Relaxed structures from a DFT study of interstitial F in a stack of amorphous HfO2 between Ru(0001) electrodes

They can include metastable forms and reference structures, such as a clean host or a free molecule. Learned potentials proposed many of the starting structures, and made any amorphous part.

A periodic cell (FHf43O86Ru75), relaxed in r2SCAN:
205
Lattice="9.7515 0 0 0.3751 9.7442 0 0.8912 0.2495 27.3937" pbc="T T T"
Ru 9.386 0.294 0.023
Ru 2.241 0.933 0.042
Ru 7.493 2.256 0.042
Ru 5.684 4.137 0.019
Ru 8.997 7.361 0.013
Ru 0.33 2.801 0.103
Ru 8.234 4.772 0.054
Ru 3.752 0.457 2.045
Ru 6.368 1.112 2.036
Ru 4.493 3.072 2.031
Ru 2.626 5.041 1.983
Ru 5.239 5.694 2.007
Ru 7.863 6.313 2.041
Ru 0.751 6.957 2.018
Ru 3.381 7.613 2.001
Ru 6.008 8.269 1.999
Ru 8.993 1.755 2.118
Ru 1.867 2.418 2.125
Ru 7.127 3.702 2.128
Ru 9.754 4.38 2.106
Ru 8.613 8.906 2.054
Ru 1.502 9.561 2.053
Ru 9.357 0.234 4.211
Ru 2.253 0.89 4.191
Ru 4.878 1.551 4.178
Ru 7.488 2.182 4.21
Ru 0.361 2.853 4.201
Ru 2.995 3.544 4.179
Ru 5.603 4.187 4.173
Ru 8.251 4.812 4.203
Ru 1.149 5.469 4.189
Ru 3.751 6.101 4.182
Ru 6.364 6.759 4.189
Ru 9.002 7.405 4.201
Ru 1.874 8.045 4.197
Ru 4.506 8.696 4.188
Ru 7.115 9.344 4.193
Ru 3.73 0.45 6.341
Ru 6.363 1.114 6.347
Ru 1.854 2.406 6.273
Ru 4.484 3.083 6.31
Ru 7.085 3.705 6.326
Ru 9.741 4.377 6.329
Ru 7.872 6.292 6.337
Ru 3.366 7.613 6.331
Ru 1.478 9.564 6.338
Ru 8.976 1.755 6.362
Ru 2.634 5.03 6.363
Ru 5.252 5.678 6.383
Ru 0.738 6.969 6.355
Ru 5.972 8.261 6.357
Ru 8.607 8.91 6.376
Ru 4.868 1.582 8.348
Ru 0.394 2.856 8.342
Ru 2.969 3.444 8.329
Ru 2.248 0.878 8.405
Ru 7.428 2.205 8.372
Ru 5.584 4.133 8.399
Ru 8.26 4.72 8.364
Ru 6.44 6.796 8.438
Ru 8.963 7.357 8.411
Ru 1.876 8.085 8.368
Ru 4.45 8.724 8.424
Ru 7.044 9.408 8.435
Ru 9.36 0.205 8.495
Ru 1.147 5.48 8.455
Ru 3.75 6.13 8.476
O 1.806 2.359 9.941
O 8.869 3.49 10.295
O 7.717 7.064 10.311
O 6.524 0.27 10.501
F 5.184 4.131 10.575
O 1.348 5.304 10.605
O 9.264 0.229 10.785
O 3.719 6.056 10.761
Hf 2.166 7.369 10.942
Hf 9.029 5.503 10.994
Hf 2.985 3.885 11.132
Hf 5.753 6.172 11.111
Hf 4.57 0.197 11.235
Hf 9.876 2.084 11.25
Hf 8.18 8.746 11.519
O 4.08 2.102 11.633
O 7.203 4.949 11.719
O 9.967 7.384 11.672
O 3.044 9.096 11.695
O 5.917 8.126 11.838
O 1.411 3.222 12.277
O 3.635 4.276 12.96
O 9.354 4.937 12.987
O 2.343 7.046 13.147
O 5.44 6.069 13.19
O 8.078 7.125 13.234
O 9.273 1.829 13.281
O 4.589 0.282 13.365
O 7.702 9.555 13.354
O 6.321 3.116 13.732
Hf 4.462 2.466 13.751
Hf 7.345 4.801 13.769
Hf 10.12 6.698 13.773
Hf 2.908 9.295 13.81
O 2.344 1.568 13.928
Hf 6.275 7.973 13.918
Hf 0.936 2.998 14.313
Hf 3.67 5.879 14.341
O 10.529 8.81 14.385
O 1.598 5.044 14.602
O 4.333 7.941 14.652
Hf 8.492 0.646 14.793
O 6.808 6.166 15.222
O 8.722 3.933 15.262
O 4.313 4.24 15.316
O 4.449 1.622 15.703
O 9.635 6.64 15.804
O 9.96 1.589 15.948
O 6.524 8.697 15.875
O 2.754 9.487 15.895
O 7.374 1.575 16.184
O 2.657 6.793 16.198
O 2.003 3.154 16.262
Hf 1.188 8.369 16.545
O 8.929 8.969 16.454
Hf 4.734 9.478 16.48
Hf 1.403 5.142 16.679
Hf 7.691 7.103 16.74
Hf 4.093 3.182 16.977
Hf 8.019 3.4 17.053
O 6.007 3.602 17.698
O 5.373 6.546 17.681
Hf 1.058 1.958 17.804
Hf 7.522 0.304 17.922
O 9.985 3.951 17.931
O 3.139 4.809 17.855
O 7.922 5.395 17.865
O 5.561 0.694 17.982
O 1.051 6.697 18.085
O 3.943 8.811 18.174
O 1.12 9.645 18.178
O 3.068 1.827 18.265
Hf 3.404 6.839 18.372
O 8.566 1.984 18.47
O 7.554 8.134 18.502
Hf 6.07 5.231 18.983
Hf 4.374 0.785 19.647
Hf 9.635 5.535 19.696
O 2.479 7.593 20.041
O 4.349 6.064 20.051
O 8.676 9.777 20.058
O 7.382 6.176 20.237
Hf 1.071 9.03 20.21
O 1.586 4.838 20.302
O 10.445 1.595 20.418
O 8.499 3.966 20.356
O 5.586 8.761 20.412
O 9.56 7.45 20.461
O 6.19 1.455 20.63
O 5.667 4.087 20.643
Hf 7.517 8.144 20.693
Hf 8.376 2.021 20.803
O 3.244 9.746 20.79
O 3.642 2.481 20.877
Hf 3.263 4.57 21.282
Hf 4.058 7.788 21.386
Hf 7.052 5.049 21.977
Hf 2.05 1.462 22.058
Hf 5.358 2.434 22.219
O 5.914 6.86 22.194
O 1.273 9.299 22.223
O 2.977 6.249 22.417
O 7.343 3.05 22.452
O 8.907 5.67 22.49
O 8.897 1.297 22.741
O 2.046 3.46 22.697
O 7.751 8.591 22.748
O 4.79 4.256 22.917
O 4.007 1.163 23
O 4.097 8.345 23.373
Hf 9.472 9.131 23.571
O 1.734 1.291 24.146
O 6.961 5.346 24.098
O 10.378 7.405 24.077
Hf 6.186 7.469 24.137
Hf 2.65 6.903 24.29
Hf 8.01 2.235 24.359
O 6.005 2.367 24.417
Hf 9.132 5.797 24.432
O 9.372 3.688 24.478
Hf 3.545 0.24 24.741
Hf 1.657 3.262 24.701
Hf 5.341 4.292 24.938
O 4.594 6.297 25.043
O 1.602 5.339 25.069
O 8.501 0.438 25.191
O 7.932 7.364 25.217
O 3.564 3.485 25.297
O 5.684 9.099 25.263
O 2.609 8.594 25.379
Ru 1.942 5.646 27.31
Ru 4.643 6.334 27.278
Ru 7.355 6.996 27.295
Ru 5.433 8.984 27.333
Ru 8.077 9.655 27.329
Ru 5.787 1.843 27.358
Ru 3.816 3.701 27.377
Ru 2.757 8.348 27.385

A periodic cell (FHf43O86Ru75), relaxed in r2SCAN:
205
Lattice="9.7515 0 0 0.3751 9.7442 0 0.8912 0.2495 27.3937" pbc="T T T"
Ru 9.474 0.322 0.038
Ru 2.316 0.958 0.045
Ru 7.579 2.281 0.037
Ru 5.765 4.163 0.007
Ru 9.085 7.395 0.021
Ru 1.941 8.122 0.003
Ru 0.412 2.828 0.118
Ru 8.315 4.798 0.057
Ru 3.838 0.488 2.043
Ru 6.454 1.142 2.026
Ru 4.581 3.098 2.028
Ru 2.712 5.072 1.988
Ru 5.323 5.723 1.997
Ru 7.947 6.341 2.038
Ru 0.835 6.986 2.03
Ru 3.471 7.643 2.002
Ru 6.095 8.297 1.992
Ru 9.082 1.784 2.128
Ru 1.955 2.441 2.145
Ru 7.218 3.729 2.131
Ru 9.843 4.403 2.115
Ru 8.7 8.936 2.056
Ru 1.592 9.591 2.062
Ru 9.45 0.273 4.229
Ru 2.345 0.922 4.212
Ru 4.974 1.57 4.181
Ru 7.585 2.205 4.224
Ru 0.455 2.876 4.232
Ru 3.086 3.574 4.175
Ru 5.703 4.214 4.162
Ru 8.343 4.842 4.206
Ru 1.244 5.501 4.189
Ru 3.841 6.135 4.178
Ru 6.456 6.789 4.183
Ru 9.095 7.44 4.199
Ru 1.964 8.077 4.205
Ru 4.597 8.727 4.184
Ru 7.202 9.374 4.195
Ru 3.823 0.479 6.348
Ru 1.967 2.444 6.315
Ru 4.59 3.107 6.271
Ru 7.179 3.733 6.321
Ru 9.845 4.41 6.317
Ru 2.71 5.057 6.335
Ru 7.962 6.334 6.314
Ru 3.464 7.653 6.328
Ru 6.059 8.285 6.348
Ru 6.454 1.138 6.35
Ru 9.086 1.795 6.404
Ru 5.341 5.691 6.357
Ru 0.829 7.002 6.358
Ru 8.691 8.946 6.378
Ru 1.566 9.6 6.358
Ru 3.14 3.547 8.309
Ru 8.353 4.713 8.346
Ru 4.94 1.644 8.359
Ru 7.474 2.235 8.432
Ru 0.535 2.911 8.445
Ru 5.69 4.171 8.367
Ru 1.25 5.508 8.444
Ru 6.514 6.783 8.416
Ru 9.059 7.388 8.396
Ru 1.966 8.107 8.375
Ru 4.523 8.733 8.417
Ru 7.106 9.411 8.412
Ru 9.436 0.194 8.495
Ru 2.302 0.954 8.46
Ru 3.845 6.116 8.494
O 1.519 2.039 10.127
O 9.146 3.807 10.079
O 7.633 7.077 10.314
O 6.758 9.763 10.433
O 1.32 5.364 10.637
O 3.749 5.927 10.748
O 9.231 0.141 10.787
F 7.478 2.209 10.758
Hf 2.163 7.29 10.935
Hf 8.951 5.574 11.041
Hf 2.667 3.703 11.115
Hf 5.705 6.243 11.115
Hf 4.469 0.188 11.229
Hf 9.432 2.069 11.258
Hf 8.128 8.722 11.537
O 4.058 2.147 11.562
O 7.057 4.865 11.619
O 9.939 7.389 11.671
O 3.008 9.045 11.694
O 5.759 8.099 11.905
O 1.114 3.187 12.251
O 3.441 4.224 12.903
O 9.215 4.927 12.99
O 2.253 7.023 13.139
O 7.981 7.069 13.09
O 5.37 5.979 13.195
O 4.461 0.329 13.34
O 9.095 1.787 13.335
O 7.6 9.495 13.384
Hf 4.341 2.469 13.719
O 6.212 3.082 13.718
Hf 7.219 4.759 13.721
Hf 10.039 6.684 13.781
Hf 2.825 9.294 13.782
O 2.225 1.57 13.89
Hf 6.212 7.905 13.944
Hf 0.798 2.966 14.304
Hf 3.567 5.842 14.289
O 10.43 8.777 14.393
O 1.478 5.021 14.582
O 4.257 7.921 14.598
Hf 8.372 0.6 14.833
O 6.792 6.184 15.177
O 8.607 3.907 15.253
O 4.218 4.221 15.279
O 4.361 1.615 15.685
O 9.555 6.631 15.809
O 6.444 8.678 15.874
O 2.681 9.472 15.869
O 9.863 1.573 15.957
O 7.281 1.552 16.218
O 2.587 6.77 16.161
O 1.922 3.137 16.25
Hf 1.124 8.349 16.544
O 8.853 8.945 16.499
Hf 4.659 9.478 16.464
Hf 1.339 5.127 16.664
Hf 7.602 7.089 16.769
Hf 4.023 3.17 16.957
Hf 7.952 3.38 17.051
O 5.935 3.588 17.692
O 5.339 6.528 17.664
Hf 0.993 1.945 17.8
O 3.081 4.8 17.831
O 9.926 3.947 17.931
O 7.857 5.372 17.858
Hf 7.453 0.295 17.963
O 5.488 0.677 17.978
O 1.013 6.686 18.077
O 3.873 8.785 18.146
O 1.073 9.633 18.178
O 3.01 1.819 18.257
Hf 3.351 6.822 18.362
O 8.514 1.974 18.484
O 7.48 8.123 18.526
Hf 6.018 5.211 18.985
Hf 4.326 0.793 19.651
Hf 9.604 5.518 19.697
O 4.309 6.052 20.038
O 2.44 7.581 20.038
O 8.63 9.762 20.073
O 7.352 6.149 20.226
Hf 1.03 9.02 20.212
O 1.558 4.831 20.301
O 10.408 1.583 20.422
O 8.477 3.954 20.377
O 9.518 7.438 20.45
O 5.544 8.765 20.409
O 6.152 1.458 20.617
O 5.636 4.079 20.654
Hf 7.467 8.115 20.702
Hf 8.349 2.006 20.813
O 3.203 9.738 20.788
O 3.608 2.476 20.875
Hf 3.23 4.562 21.292
Hf 4.024 7.783 21.378
Hf 7.043 5.034 21.975
Hf 2.015 1.45 22.068
Hf 5.332 2.432 22.218
O 5.907 6.858 22.173
O 1.238 9.286 22.225
O 2.959 6.244 22.421
O 7.318 3.034 22.457
O 8.895 5.677 22.487
O 2.022 3.452 22.7
O 7.716 8.595 22.746
O 8.881 1.288 22.754
O 4.767 4.25 22.926
O 3.983 1.161 22.992
O 4.083 8.345 23.362
Hf 9.438 9.114 23.579
O 6.955 5.34 24.092
O 10.381 7.407 24.089
Hf 6.187 7.47 24.123
O 1.724 1.285 24.157
Hf 2.652 6.906 24.297
Hf 7.994 2.229 24.37
O 5.99 2.363 24.431
Hf 9.133 5.794 24.43
O 9.364 3.681 24.484
Hf 3.551 0.243 24.742
Hf 1.651 3.259 24.712
Hf 5.335 4.296 24.941
O 4.602 6.305 25.039
O 1.609 5.336 25.065
O 8.467 0.427 25.192
O 7.941 7.372 25.182
O 5.691 9.099 25.246
O 3.563 3.476 25.31
O 2.627 8.594 25.394
Ru 2.018 5.669 27.321
Ru 4.716 6.354 27.279
Ru 7.434 7.025 27.282
Ru 5.509 9.013 27.327
Ru 8.163 9.685 27.321
Ru 5.872 1.87 27.352
Ru 3.89 3.729 27.386

A periodic cell (FHf43O86Ru75), relaxed in r2SCAN:
205
Lattice="9.7515 0 0 0.3751 9.7442 0 0.8912 0.2495 27.3937" pbc="T T T"
Ru 9.366 0.342 0.003
Ru 2.216 0.978 0.026
Ru 7.472 2.304 0.024
Ru 5.667 4.187 0.01
Ru 8.213 4.821 0.049
Ru 8.978 7.41 -0.001
Ru 0.311 2.849 0.092
Ru 3.734 0.505 2.026
Ru 6.347 1.162 2.013
Ru 4.473 3.12 2.013
Ru 2.607 5.089 1.969
Ru 5.218 5.742 1.995
Ru 7.845 6.365 2.031
Ru 0.729 7.004 2.003
Ru 3.361 7.662 1.983
Ru 5.989 8.319 1.982
Ru 8.594 8.954 2.037
Ru 1.482 9.609 2.033
Ru 8.971 1.802 2.099
Ru 1.847 2.468 2.11
Ru 7.107 3.753 2.116
Ru 9.732 4.43 2.097
Ru 9.337 0.286 4.19
Ru 2.236 0.938 4.172
Ru 4.855 1.602 4.16
Ru 7.465 2.234 4.186
Ru 0.338 2.908 4.18
Ru 2.977 3.593 4.165
Ru 5.579 4.241 4.159
Ru 8.232 4.871 4.193
Ru 1.126 5.52 4.169
Ru 3.731 6.154 4.163
Ru 6.343 6.81 4.171
Ru 8.981 7.454 4.189
Ru 1.851 8.095 4.179
Ru 4.489 8.746 4.168
Ru 7.093 9.396 4.174
Ru 1.832 2.461 6.239
Ru 3.718 0.504 6.324
Ru 6.34 1.174 6.325
Ru 8.948 1.815 6.324
Ru 4.463 3.139 6.296
Ru 7.07 3.762 6.3
Ru 9.719 4.44 6.314
Ru 2.608 5.086 6.342
Ru 7.839 6.351 6.347
Ru 0.724 7.024 6.335
Ru 3.341 7.672 6.305
Ru 5.959 8.308 6.343
Ru 1.46 9.615 6.31
Ru 5.23 5.738 6.365
Ru 8.589 8.968 6.353
Ru 4.844 1.639 8.331
Ru 7.411 2.27 8.343
Ru 0.38 2.906 8.286
Ru 2.942 3.498 8.319
Ru 9.357 0.303 8.434
Ru 2.238 0.943 8.367
Ru 5.574 4.201 8.368
Ru 8.233 4.77 8.364
Ru 1.116 5.533 8.436
Ru 3.721 6.195 8.423
Ru 6.422 6.831 8.445
Ru 8.939 7.44 8.408
Ru 1.843 8.145 8.372
Ru 4.422 8.79 8.385
Ru 7.009 9.467 8.411
O 1.742 2.494 9.954
O 7.832 7.259 10.212
O 8.75 3.609 10.428
O 6.428 0.291 10.532
F 5.211 4.168 10.536
O 1.27 5.4 10.621
O 3.625 6.161 10.575
O 9.409 0.454 10.666
Hf 2.956 3.958 11.047
Hf 8.94 5.627 10.958
Hf 2.064 7.414 10.959
Hf 4.498 0.227 11.247
Hf 8.349 8.976 11.23
Hf 9.915 2.297 11.311
O 4.014 2.166 11.652
Hf 5.347 5.941 11.692
O 5.669 7.957 11.836
O 3.005 9.122 11.769
O 7.164 5.281 11.88
O 9.843 7.465 11.855
O 1.54 3.342 12.379
O 3.924 4.692 12.694
O 9.347 5.042 12.944
O 4.971 0.395 13.247
O 2.355 7.015 13.18
O 7.943 9.374 13.191
O 9.421 1.775 13.273
O 6.412 3.106 13.616
Hf 4.575 2.432 13.718
O 5.61 6.164 13.75
Hf 6.287 8.203 13.808
O 2.475 1.516 13.929
Hf 7.485 4.752 13.933
Hf 10.106 6.642 13.898
Hf 2.73 9.264 13.873
O 7.981 6.953 14.232
Hf 1.058 2.934 14.399
O 10.55 8.738 14.418
Hf 3.649 5.951 14.461
O 1.654 5.012 14.636
O 4.302 8.157 14.57
Hf 8.573 0.624 14.783
O 8.988 3.753 15.181
O 4.186 4.074 15.155
O 4.527 1.545 15.666
O 10.046 1.444 15.946
O 7.002 5.103 15.853
O 6.428 8.493 15.861
O 9.758 6.533 15.972
O 2.707 9.459 15.965
O 7.416 1.565 16.109
O 2.758 6.779 16.192
O 2.015 3.091 16.311
O 8.919 8.933 16.357
Hf 4.698 9.425 16.479
Hf 7.609 6.932 16.636
Hf 1.158 8.32 16.635
Hf 1.46 5.097 16.733
Hf 4.122 3.113 16.945
Hf 7.975 3.506 16.948
O 5.447 6.513 17.674
Hf 1.031 1.929 17.847
O 5.967 3.523 17.777
O 3.233 4.778 17.809
Hf 7.579 0.263 17.871
O 9.995 3.929 17.909
O 5.606 0.586 17.962
O 8.017 5.369 18.069
O 1.217 6.703 18.122
O 3.099 1.77 18.234
O 3.929 8.773 18.19
O 1.043 9.62 18.206
O 8.515 2.013 18.439
Hf 3.445 6.807 18.412
O 7.686 8.044 18.402
Hf 6.096 5.176 19.019
Hf 4.402 0.751 19.63
Hf 9.581 5.511 19.694
O 8.681 9.759 20.011
O 4.372 6.004 20.066
O 2.524 7.572 20.084
O 1.593 4.817 20.232
Hf 1.097 8.986 20.224
O 7.377 6.167 20.306
O 10.458 1.569 20.365
O 8.573 3.946 20.449
O 5.6 8.696 20.37
O 9.582 7.424 20.464
O 6.18 1.407 20.638
Hf 7.543 8.148 20.635
O 5.758 4.039 20.671
Hf 8.361 2.002 20.778
O 3.279 9.738 20.797
O 3.642 2.49 20.854
Hf 3.194 4.561 21.29
Hf 4.088 7.762 21.416
Hf 2.048 1.453 22.038
Hf 7.058 5.043 22.027
Hf 5.347 2.437 22.203
O 5.861 6.814 22.249
O 1.274 9.293 22.218
O 2.947 6.245 22.428
O 7.327 3.023 22.47
O 8.908 5.67 22.542
O 8.895 1.286 22.713
O 2.005 3.454 22.676
O 7.742 8.569 22.687
O 4.767 4.246 22.92
O 3.987 1.176 22.991
O 4.08 8.355 23.38
Hf 9.44 9.118 23.542
O 1.719 1.294 24.129
O 6.949 5.328 24.139
O 10.359 7.421 24.106
Hf 6.151 7.457 24.16
Hf 7.99 2.221 24.347
Hf 2.623 6.916 24.295
O 5.981 2.359 24.439
O 9.348 3.673 24.493
Hf 9.122 5.8 24.475
Hf 3.532 0.26 24.735
Hf 1.626 3.257 24.685
Hf 5.311 4.28 24.929
O 4.568 6.3 25.045
O 1.58 5.339 25.057
O 8.464 0.419 25.161
O 7.912 7.384 25.206
O 3.528 3.486 25.296
O 5.671 9.119 25.251
O 2.595 8.617 25.372
Ru 5.773 1.89 27.332
Ru 1.92 5.685 27.294
Ru 4.624 6.372 27.266
Ru 7.336 7.043 27.281
Ru 5.415 9.027 27.316
Ru 8.059 9.7 27.311
Ru 3.792 3.746 27.37
Ru 2.738 8.389 27.372

A periodic cell (Hf43O86Ru75), relaxed in r2SCAN:
204
Lattice="9.7515 0 0 0.3751 9.7442 0 0.8912 0.2495 27.3937" pbc="T T T"
Ru 9.384 0.338 0.02
Ru 2.233 0.974 0.039
Ru 7.488 2.299 0.035
Ru 5.68 4.184 0.018
Ru 8.996 7.41 0.012
Ru 0.328 2.845 0.107
Ru 8.232 4.818 0.063
Ru 3.75 0.503 2.04
Ru 6.361 1.161 2.026
Ru 4.489 3.118 2.026
Ru 2.625 5.085 1.981
Ru 5.234 5.74 2.007
Ru 7.859 6.362 2.043
Ru 0.745 7.001 2.018
Ru 3.378 7.658 1.998
Ru 6.006 8.315 1.996
Ru 1.499 9.606 2.049
Ru 8.989 1.799 2.115
Ru 1.866 2.463 2.127
Ru 7.124 3.75 2.128
Ru 9.75 4.426 2.112
Ru 8.609 8.952 2.051
Ru 9.353 0.284 4.206
Ru 2.253 0.936 4.192
Ru 4.873 1.598 4.181
Ru 7.483 2.225 4.203
Ru 0.358 2.904 4.198
Ru 2.99 3.592 4.185
Ru 5.596 4.237 4.17
Ru 8.248 4.871 4.206
Ru 1.145 5.519 4.188
Ru 3.745 6.15 4.18
Ru 6.359 6.808 4.189
Ru 8.999 7.452 4.206
Ru 1.869 8.091 4.196
Ru 4.505 8.745 4.184
Ru 7.108 9.391 4.19
Ru 3.731 0.502 6.337
Ru 6.357 1.169 6.347
Ru 8.976 1.816 6.339
Ru 1.849 2.46 6.269
Ru 4.487 3.147 6.311
Ru 7.078 3.76 6.295
Ru 9.736 4.432 6.326
Ru 3.362 7.67 6.322
Ru 1.476 9.613 6.33
Ru 2.621 5.078 6.367
Ru 5.245 5.726 6.376
Ru 7.853 6.349 6.359
Ru 0.735 7.021 6.354
Ru 5.975 8.308 6.361
Ru 8.601 8.966 6.373
Ru 0.396 2.904 8.319
Ru 2.256 0.941 8.392
Ru 4.882 1.677 8.361
Ru 7.422 2.283 8.363
Ru 2.991 3.506 8.353
Ru 5.603 4.207 8.398
Ru 8.227 4.778 8.36
Ru 1.117 5.527 8.447
Ru 8.946 7.433 8.432
Ru 1.86 8.145 8.382
Ru 4.437 8.782 8.406
Ru 7.019 9.468 8.426
Ru 9.373 0.292 8.45
Ru 3.745 6.171 8.457
Ru 6.418 6.804 8.488
O 1.751 2.442 9.988
O 7.776 7.216 10.239
O 8.773 3.545 10.434
O 6.41 0.33 10.526
O 1.211 5.409 10.632
O 3.566 6.137 10.608
O 9.393 0.391 10.684
Hf 8.877 5.575 10.951
Hf 2.001 7.434 10.955
Hf 2.843 4.016 11.053
Hf 4.465 0.269 11.206
Hf 8.29 8.957 11.227
Hf 9.916 2.229 11.312
O 4.04 2.217 11.593
Hf 5.374 6.041 11.555
O 7.054 5.094 11.793
O 5.707 7.998 11.808
O 2.98 9.129 11.755
O 9.796 7.455 11.851
O 1.488 3.363 12.389
O 4.046 4.64 12.568
O 9.263 5.058 12.932
O 2.33 6.99 13.14
O 4.915 0.403 13.216
O 7.912 9.391 13.193
O 9.423 1.743 13.278
Hf 4.565 2.455 13.668
O 6.427 3.041 13.655
O 5.599 6.19 13.665
Hf 6.264 8.217 13.808
O 2.462 1.531 13.899
Hf 7.42 4.742 13.905
Hf 10.069 6.645 13.886
Hf 2.723 9.284 13.855
O 7.95 6.963 14.216
Hf 1.031 2.928 14.407
Hf 3.639 5.965 14.4
O 10.545 8.732 14.403
O 4.281 8.152 14.538
O 1.625 5.012 14.601
Hf 8.548 0.625 14.781
O 4.157 4.089 15.099
O 8.954 3.751 15.158
O 4.516 1.561 15.643
O 6.969 5.108 15.832
O 10.032 1.453 15.946
O 6.406 8.501 15.854
O 2.7 9.472 15.947
O 9.74 6.537 15.96
O 7.403 1.564 16.119
O 2.763 6.773 16.141
O 2.006 3.1 16.297
O 8.91 8.937 16.349
Hf 4.687 9.451 16.474
Hf 7.579 6.934 16.634
Hf 1.154 8.327 16.618
Hf 1.463 5.112 16.704
Hf 4.113 3.126 16.91
Hf 7.958 3.508 16.928
O 5.455 6.522 17.677
Hf 1.025 1.94 17.844
O 5.95 3.529 17.762
O 3.231 4.791 17.779
Hf 7.581 0.269 17.875
O 9.993 3.947 17.89
O 5.604 0.585 17.958
O 8.002 5.363 18.055
O 1.237 6.724 18.091
O 3.104 1.782 18.214
O 3.915 8.778 18.173
O 1.035 9.629 18.194
O 8.51 2.03 18.439
Hf 3.453 6.808 18.404
O 7.686 8.045 18.395
Hf 6.091 5.169 19.025
Hf 4.401 0.76 19.627
Hf 9.572 5.512 19.664
O 8.679 9.764 20.009
O 4.365 5.983 20.064
O 2.533 7.575 20.076
O 1.587 4.829 20.211
Hf 1.102 8.988 20.213
O 7.387 6.164 20.299
O 10.461 1.57 20.357
O 9.585 7.425 20.441
O 5.597 8.691 20.355
O 8.608 3.953 20.467
O 6.174 1.402 20.639
Hf 7.542 8.149 20.632
O 5.808 4.026 20.667
Hf 8.366 2.009 20.779
O 3.283 9.745 20.795
O 3.641 2.506 20.85
Hf 3.153 4.563 21.307
Hf 4.092 7.76 21.416
Hf 2.044 1.451 22.045
Hf 7.076 5.047 22.031
Hf 5.346 2.447 22.199
O 5.871 6.817 22.243
O 1.274 9.289 22.209
O 2.935 6.257 22.433
O 7.332 3.024 22.472
O 8.914 5.691 22.563
O 8.911 1.297 22.711
O 1.983 3.454 22.678
O 7.749 8.577 22.679
O 4.762 4.255 22.912
O 3.983 1.187 22.988
O 4.089 8.359 23.378
Hf 9.443 9.125 23.539
O 1.72 1.293 24.135
O 6.947 5.326 24.144
O 10.362 7.439 24.139
Hf 6.148 7.455 24.162
Hf 7.988 2.224 24.347
Hf 2.625 6.924 24.305
O 5.979 2.363 24.433
O 9.342 3.677 24.51
Hf 9.124 5.808 24.494
Hf 3.547 0.271 24.74
Hf 1.618 3.254 24.707
Hf 5.305 4.28 24.928
O 4.569 6.302 25.048
O 1.585 5.339 25.057
O 8.456 0.42 25.154
O 7.904 7.384 25.212
O 3.528 3.475 25.299
O 5.675 9.116 25.259
O 2.623 8.621 25.386
Ru 5.789 1.888 27.347
Ru 1.935 5.683 27.306
Ru 4.639 6.369 27.279
Ru 7.35 7.039 27.291
Ru 5.43 9.024 27.33
Ru 8.075 9.699 27.321
Ru 3.809 3.744 27.379
Ru 2.755 8.387 27.388
